Relaxed crystal structures

Mg3CTe (Pm-3m), relaxed in r2SCAN+rVV10:
{"group": "Pm-3m", "cell": {"a": 4.461}, "sites": [["Te", "1a", 0, 0, 0], ["C", "1b", 0.5, 0.5, 0.5], ["Mg", "3c", 0, 0.5, 0.5]]}

Mg3N6Te2 (C2/m), relaxed in r2SCAN+rVV10:
{"group": "C2/m", "cell": {"a": 5.38, "b": 9.256, "c": 5.355, "beta": 110.03}, "sites": [["Te", "4g", 0, 0.1694, 0], ["Mg", "2c", 0, 0, 0.5], ["Mg", "4h", 0, 0.6521, 0.5], ["N", "4i", 0.2073, 0, 0.2407], ["N", "8j", 0.2712, 0.3121, 0.2396]]}

Mg5N2Te2 (Pbam), relaxed in r2SCAN+rVV10:
{"group": "Pbam", "cell": {"a": 6.252, "b": 12.388, "c": 4.163}, "sites": [["Te", "4h", 0.2284, 0.3783, 0.5], ["N", "4g", 0.2015, 0.1376, 0], ["Mg", "4h", 0.2545, 0.1142, 0.5], ["Mg", "4g", -0.0362, 0.2548, 0], ["Mg", "2a", 0, 0, 0]]}

ScMg2BTe (P4/mmm), relaxed in r2SCAN+rVV10:
{"group": "P4/mmm", "cell": {"a": 4.518, "c": 4.806}, "sites": [["Te", "1a", 0, 0, 0], ["B", "1d", 0.5, 0.5, 0.5], ["Sc", "1c", 0.5, 0.5, 0], ["Mg", "2e", 0, 0.5, 0.5]]}

Mg3N6Te2 (R-3), relaxed in r2SCAN+rVV10:
{"group": "R-3", "cell": {"a": 5.315, "c": 15.632}, "sites": [["Te", "6c", 0, 0, 0.3247], ["Mg", "3b", 0, 0, 0.5], ["Mg", "6c", 0, 0, 0.1189], ["N", "18f", 0.3676, -0.0073, 0.0769]]}
